Relaxed structures: amorphous SiO2/HfO2 with an oxide layer of 50% B and 50% Ta

Each slab has the added oxide between SiO2 below and HfO2 above. Learned potentials melted, quenched and relaxed it. DFT then relaxed only its middle, for up to 12 steps.

A slab (B4Hf24O112Si24Ta4), relaxed in r2SCAN:
168
Lattice="10.5 0 0 0 10.5 0 0 0 29" pbc="T T F"
O 8.124 0.929 5.093
O 7.974 6.078 5.237
O 9.106 3.44 5.293
O 7.489 8.835 5.31
O 5.513 0.102 5.406
O 0.269 1.223 5.365
Si 9.298 1.867 5.731
Si 7.098 10.354 5.755
O 2.879 0.58 5.905
O 4.642 2.486 5.998
Si 8.251 4.642 6.015
O 5.643 7.14 6.03
Si 7.268 7.373 5.99
O 6.774 4.021 6.215
O 1.047 9.253 6.17
Si 1.318 0.357 6.285
Si 4.408 0.924 6.289
O 4.247 4.987 6.252
O 2.831 7.26 6.349
Si 5.257 3.793 6.684
Si 4.265 6.544 6.672
Si 1.547 7.996 7.076
O 7.22 0.104 7.366
O 9.171 1.807 7.351
O 9.016 5.047 7.405
O 0.276 7.023 7.358
O 8.074 7.434 7.424
O 1.049 0.831 7.822
O 4.71 0.629 7.879
Si 9.333 6.546 7.978
O 5.75 8.758 8.183
O 5.366 3.629 8.297
O 4.401 6.579 8.294
Si 6.03 10.327 8.42
Si 10.263 1.562 8.503
O 2.059 8.61 8.483
O 2.837 3.448 8.856
O 0.285 3.031 8.987
Si 5.172 7.633 9.211
Si 4.307 3.34 9.473
O 9.598 6.706 9.568
Si 1.497 3.754 9.735
O 1.358 5.359 9.746
O 9.522 0.987 9.832
O 6.469 0.093 9.918
Si 2.505 8.685 10.044
O 6.437 7.102 10.056
O 4.32 1.94 10.301
O 4.022 8.121 10.251
O 4.582 4.552 10.502
Si 0.418 6.441 10.519
O 2.776 10.218 10.628
O 1.35 7.785 10.796
O 7.254 4.522 11.158
Si 3.813 0.796 11.324
O 1.607 3.175 11.275
Si 9.29 1.461 11.4
Si 6.619 10.371 11.519
Si 5.724 4.672 11.61
Si 6.779 7.276 11.642
O 9.179 3.032 11.773
O 10.4 5.683 11.84
O 7.958 0.675 11.931
O 6.719 8.838 11.989
O 5.152 0.302 12.089
O 0.221 1.024 12.098
O 8.174 6.708 12.136
O 5.6 6.257 12.286
Si 1.396 2.073 12.449
Ta 8.726 4.846 12.443
O 2.928 1.412 12.582
O 5.42 3.792 12.889
O 1.318 2.455 14.038
O 10.087 4.336 13.987
O 7.592 4.913 14.044
Hf 5.526 5.266 14.294
O 3.776 4.163 14.693
O 9.201 1.487 14.764
B 10.496 5.323 14.832
Hf 3.32 1.891 14.918
O 6.427 7.161 14.859
O 9.707 6.44 15.034
O 2.78 0.006 15.248
Ta 10.257 2.677 15.403
O 5.165 1.553 15.473
O 1.072 5.105 15.632
O 3.405 6.959 15.712
B 6.667 8.112 15.811
O 6.285 9.431 15.761
O 0.647 8.155 15.854
B 10.22 7.218 16.145
Hf 2.495 8.724 16.05
O 8.971 3.902 16.241
O 5.904 4.965 16.18
Hf 2.969 5.078 16.182
Hf 7.781 5.624 16.227
O 2.452 2.786 16.481
Ta 6.074 0.554 16.806
O 7.414 7.646 16.884
O 7.254 1.919 17.343
O 0.001 2.091 17.269
O 9.648 6.865 17.302
O 4.627 0.243 17.907
O 2.499 8.853 17.972
Hf 8.739 3.068 18.226
O 3.053 4.65 18.162
O 7.623 4.809 18.169
O 7.263 9.989 18.317
Hf 1.687 3.005 18.36
O 0.034 4.202 18.55
Hf 8.591 8.313 18.68
O 10.494 8.914 18.8
Si 1.483 8.5 19.216
O 2.49 1.619 19.409
O 6.626 7.394 19.436
O 4.282 7.238 19.502
O 1.55 6.88 19.622
O 8.458 1.716 19.734
B 5.409 7.942 19.737
Hf 3.793 0.238 19.833
O 8.959 6.737 19.917
Ta 7.235 0.394 20.04
Hf 0.045 5.503 20.045
Hf 3.519 5.489 19.978
Hf 7.208 5.5 20.01
O 5.522 1.232 20.205
O 5.326 4.655 20.325
O 8.797 4.242 20.444
O 1.839 4.285 20.422
O 5.35 9.182 20.356
O 2.165 9.38 20.404
O 8.446 9.402 20.458
O 0.095 0.15 22.1
O 3.595 0.157 22.096
O 7.095 0.157 22.099
O 0.099 5.4 22.104
O 3.596 5.408 22.101
O 7.095 5.41 22.104
O 0.097 2.874 22.294
O 3.596 2.882 22.297
O 7.099 2.883 22.292
O 0.096 8.124 22.285
O 3.597 8.131 22.299
O 7.095 8.131 22.297
Hf 1.846 3.995 22.586
Hf 5.347 4 22.582
Hf 8.849 3.998 22.585
Hf 1.845 9.244 22.578
Hf 5.345 9.248 22.584
Hf 8.847 9.246 22.579
Hf 0.095 1.407 23.685
Hf 3.595 1.409 23.682
Hf 7.096 1.413 23.681
Hf 0.096 6.661 23.683
Hf 3.595 6.659 23.688
Hf 7.095 6.663 23.688
O 1.844 0.114 24.05
O 5.343 0.119 24.053
O 8.845 0.117 24.052
O 1.844 2.556 24.114
O 5.348 2.56 24.107
O 8.846 2.559 24.111
O 1.848 5.367 24.058
O 5.344 5.369 24.056
O 8.846 5.369 24.057
O 1.841 7.809 24.109
O 5.346 7.811 24.116
O 8.849 7.811 24.108

A slab (B4Hf24O112Si24Ta4), relaxed in r2SCAN:
168
Lattice="10.5 0 0 0 10.5 0 0 0 29" pbc="T T F"
O 7.371 4.934 5.146
O 4.651 5.591 5.118
O 6.246 7.569 5.332
O 1.428 1.684 5.393
O 9.384 2.866 5.388
O 2.756 3.813 5.354
Si 6.162 5.963 5.635
O 9.777 0.232 5.657
O 4.251 1.66 5.82
Si 3.29 5.213 5.937
O 2.093 6.323 5.949
Si 10.389 1.69 5.961
Si 2.782 2.344 6.042
O 6.855 2.518 5.998
Si 8.045 3.649 5.974
O 6.211 10.37 5.959
O 8.3 8.687 6.106
O 0.492 8.458 6.296
Si 6.706 8.83 6.279
Si 5.757 1.38 6.433
Si 9.676 9.382 6.541
Si 1.117 7.121 6.987
O 6.214 5.723 7.24
O 8.59 4.231 7.414
O 3.717 4.89 7.467
O 10.267 6.33 7.473
O 10.495 1.789 7.593
O 2.528 2.356 7.661
O 6.161 8.542 7.775
O 5.701 1.542 8.046
O 9.468 9.701 8.112
Si 9.78 4.975 8.239
O 0.676 4.146 8.278
Si 5.046 5.304 8.272
O 2.06 7.514 8.259
Si 1.121 2.605 8.435
O 3.775 9.225 8.586
Si 5.1 8.329 9.004
O 5.619 4.051 9.118
O 4.837 6.702 9.121
Si 2.401 8.68 9.284
Si 5.564 2.449 9.365
O 1.163 9.693 9.428
Si 10.057 9.833 9.551
O 9.321 5.32 9.773
O 1.522 1.952 9.868
O 4.159 2.174 10.044
O 9.713 0.715 10.323
O 9.244 8.677 10.336
O 6.728 1.944 10.399
O 5.278 8.91 10.563
Si 2.858 1.682 10.803
O 2.797 8.212 10.787
O 3.215 0.182 11.341
Si 9.864 5.405 11.317
O 0.674 4.44 11.37
Si 3.912 9.182 11.511
O 10.217 6.933 11.813
Si 9.8 0.753 11.938
Si 9.467 8.361 11.903
Si 6.785 1.645 11.975
O 2.579 2.742 11.992
Si 1.123 3.291 12.422
O 10.227 9.746 12.446
O 8.258 1.028 12.45
O 0.17 1.964 12.459
O 8.873 4.856 12.474
O 5.956 0.413 12.641
O 8.064 8.347 12.739
O 6.334 2.967 12.779
O 4.141 8.755 13.053
Ta 7.205 9.786 13.695
O 1.073 3.884 13.922
O 2.241 7.322 13.991
O 3.6 2.348 14.287
Ta 5.298 3.004 14.394
Hf 9.175 5.134 14.408
Si 3.59 8.139 14.499
O 0.067 6.499 14.615
O 5.264 4.739 14.822
B 1.382 6.708 14.842
O 7.575 6.015 15.003
O 6.04 9.29 14.985
O 8.345 10.269 15.024
O 4.678 7.156 15.231
O 8.89 3.357 15.325
Hf 2.062 2.958 15.464
O 6.316 2.027 15.616
O 3.054 9.216 15.583
O 1.46 1.179 15.697
O 1.917 6.358 16.074
Ta 6.02 6.152 16.177
Ta 7.772 2.875 16.709
O 3.505 3.642 16.66
O 0.856 4.271 16.715
Hf 7.116 9.631 16.748
Hf 2.036 10.262 16.935
O 6.775 4.378 16.997
B 1.517 5.456 16.981
O 6.895 7.61 16.977
O 7.836 1.01 17.463
O 5.605 9.992 17.888
O 0.446 0.733 18.026
O 4.998 5.837 17.978
O 3.176 0.793 18.082
O 9 2.948 18.216
O 9.38 5.56 18.2
O 1.817 5.654 18.311
Hf 3.963 3.999 18.505
O 1.489 8.869 18.578
O 8.496 9.386 18.575
Hf 0.174 4.017 18.802
Hf 9.259 1.005 19.017
O 5.195 2.563 19.01
O 2.194 3.146 19.126
Hf 5.07 0.654 19.382
B 0.518 8.978 19.539
B 7.514 9.232 19.524
Hf 1.789 1.265 19.708
Hf 8.823 6.456 19.789
Hf 5.4 6.66 19.829
O 7.11 7.963 19.84
Hf 2.119 6.903 19.892
O 3.792 7.86 19.86
O 0.001 2.306 20.022
O 0.084 7.775 20.023
O 3.674 5.308 20.212
O 7.089 5.436 20.227
O 0.188 10.161 20.204
O 7.036 10.382 20.156
O 3.447 0.148 20.376
O 0.043 5.228 20.362
O 1.833 1.167 21.928
O 5.327 1.165 21.922
O 8.836 1.169 21.92
O 1.833 6.416 21.924
O 5.33 6.416 21.924
O 8.834 6.419 21.922
O 1.831 3.894 22.118
O 5.328 3.895 22.113
O 8.83 3.897 22.115
O 1.833 9.142 22.116
O 5.329 9.145 22.12
O 8.833 9.148 22.116
Hf 0.08 5.013 22.407
Hf 3.579 5.014 22.409
Hf 7.079 5.014 22.407
Hf 0.084 10.265 22.409
Hf 3.58 10.263 22.413
Hf 7.081 10.262 22.407
Hf 1.83 2.429 23.509
Hf 5.329 2.428 23.503
Hf 8.83 2.427 23.502
Hf 1.831 7.678 23.507
Hf 5.33 7.677 23.508
Hf 8.832 7.68 23.504
O 0.081 1.139 23.879
O 3.582 1.14 23.882
O 7.082 1.139 23.873
O 0.078 3.58 23.933
O 3.58 3.581 23.935
O 7.078 3.578 23.929
O 0.081 6.39 23.876
O 3.58 6.389 23.879
O 7.082 6.389 23.876
O 0.081 8.832 23.934
O 3.579 8.83 23.94
O 7.081 8.83 23.933

A slab (B4Hf24O112Si24Ta4), relaxed in r2SCAN:
168
Lattice="10.5 0 0 0 10.5 0 0 0 29" pbc="T T F"
O 0.847 8.879 5.009
O 0.932 1.259 5.225
O 0.265 6.257 5.336
O 2.784 7.264 5.351
Si 1.23 7.497 5.779
O 1.045 3.868 5.93
Si 0.783 10.255 5.86
O 8.918 4.305 5.998
O 5.348 8.243 5.962
O 4.71 5.647 6.089
Si 10.377 4.962 6.243
Si 4.135 7.156 6.208
Si 1.398 2.364 6.354
O 9.794 10.191 6.457
O 8.168 1.87 6.58
O 4.761 0.127 6.746
O 2.973 2.084 6.655
O 6.418 3.913 6.776
O 2.071 10.156 6.879
Si 7.937 3.423 6.953
Si 5.804 9.42 7.03
O 7.31 9.97 6.961
Si 8.584 0.428 7.204
Si 3.33 0.616 7.285
Si 5.347 4.935 7.405
O 1.03 7.616 7.409
O 0.608 2.029 7.735
O 10.328 5.417 7.805
O 3.703 7.353 7.767
O 4.253 4.157 8.314
O 5.888 6.121 8.427
O 8.192 3.64 8.527
O 5.713 8.797 8.533
Si 0.256 6.779 8.574
O 9.165 0.664 8.725
Si 4.938 7.411 8.824
O 3.46 0.611 8.892
Si 10.406 1.653 9.152
O 9.581 7.565 9.369
Si 4.198 3.577 9.835
O 1.158 6.122 9.805
O 1.026 0.868 10.028
O 2.765 2.846 10.007
O 10.017 2.977 10.024
Si 2.611 1.231 10.094
O 5.366 2.477 10.131
Si 8.629 3.844 10.07
O 4.377 7.371 10.31
O 8.651 5.442 10.564
O 7.122 0.387 10.729
Si 9.047 7.047 10.838
O 4.262 4.799 10.89
Si 6.513 1.877 11.127
O 7.649 3.045 11.078
O 3.331 0.571 11.356
Si 1.112 5.875 11.419
Si 4.014 6.294 11.449
O 8.053 8.261 11.362
O 10.344 6.881 11.908
Si 7.613 9.801 11.874
O 0.981 4.367 12.022
O 2.493 6.487 11.986
B 2.906 0.835 12.627
O 5.962 1.679 12.643
O 8.892 10.477 12.623
O 4.99 6.616 12.659
O 2.486 2.135 12.874
O 10.446 2.09 12.985
O 6.441 9.842 13.007
Si 1.213 3.12 13.1
O 2.934 10.265 13.444
B 5.976 0.571 13.49
Si 9.961 0.686 13.609
O 0.556 9.947 13.701
Si 5.173 6.373 14.224
O 8.671 7.12 14.199
Hf 10.426 7.98 14.437
B 1.968 10.014 14.439
O 1.392 3.772 14.555
O 5.467 4.829 14.608
O 6.374 7.348 14.669
O 5.583 0.746 14.769
B 7.606 6.875 14.98
O 1.982 8.633 14.991
O 9.47 0.984 15.137
O 3.854 6.557 15.156
O 1.946 0.513 15.412
O 0.725 6.446 15.364
O 9.259 3.828 15.697
O 9.638 8.974 15.918
O 7.684 6.085 16.13
Hf 0.641 4.524 16.223
Hf 4.369 4.646 16.261
Ta 2.425 7.347 16.434
O 3.922 2.723 16.51
O 6.639 3.21 16.472
Hf 5.76 1.353 16.638
Ta 9.264 0.077 16.804
O 7.427 0.234 16.827
Ta 8.021 4.424 16.879
O 2.503 5.368 16.911
Hf 2.419 1.39 17.016
O 0.996 2.868 17.345
O 3.773 8.07 17.48
O 1.114 7.861 17.657
O 0.587 0.285 17.771
O 4.173 0.524 17.764
O 9.768 5.205 17.771
O 5.407 5.365 17.755
O 9.019 1.771 18.337
O 9.055 9.199 18.498
O 6.154 1.902 18.709
O 6.307 8.936 18.735
O 7.679 4.278 19.041
O 2.426 1.945 19.169
Hf 0.432 1.958 19.241
Hf 0.624 8.981 19.236
Hf 4.281 8.866 19.283
O 2.438 9.433 19.51
Hf 5.939 5.478 19.594
Hf 4.321 1.834 19.656
Hf 9.343 5.532 19.683
Hf 7.756 2.029 19.813
O 7.653 6.79 19.824
Ta 7.754 8.869 19.783
O 10.369 7.219 20.149
O 0.013 0.261 20.246
O 10.175 3.649 20.163
O 5.107 3.71 20.218
O 4.915 7.121 20.161
O 4.871 0.093 20.29
O 7.606 0.162 20.354
O 3.687 1.923 21.829
O 8.934 1.922 21.825
O 3.682 5.415 21.831
O 8.932 5.415 21.833
O 3.686 8.914 21.832
O 8.934 8.912 21.831
O 0.96 1.918 22.026
O 6.211 1.917 22.021
O 0.957 5.417 22.034
O 6.209 5.416 22.028
O 0.96 8.915 22.029
O 6.21 8.915 22.026
Hf 5.098 0.167 22.315
Hf 10.348 0.167 22.312
Hf 5.094 3.666 22.314
Hf 10.345 3.666 22.318
Hf 5.095 7.164 22.315
Hf 10.345 7.166 22.321
Hf 2.432 1.917 23.413
Hf 7.682 1.917 23.41
Hf 2.431 5.415 23.418
Hf 7.68 5.415 23.416
Hf 2.431 8.915 23.416
Hf 7.68 8.915 23.414
O 1.285 0.167 23.839
O 3.725 0.168 23.785
O 6.535 0.168 23.839
O 8.974 0.169 23.779
O 1.282 3.665 23.845
O 3.723 3.666 23.787
O 6.532 3.665 23.839
O 8.974 3.665 23.789
O 1.282 7.168 23.849
O 3.722 7.165 23.786
O 6.532 7.167 23.841
O 8.972 7.166 23.791
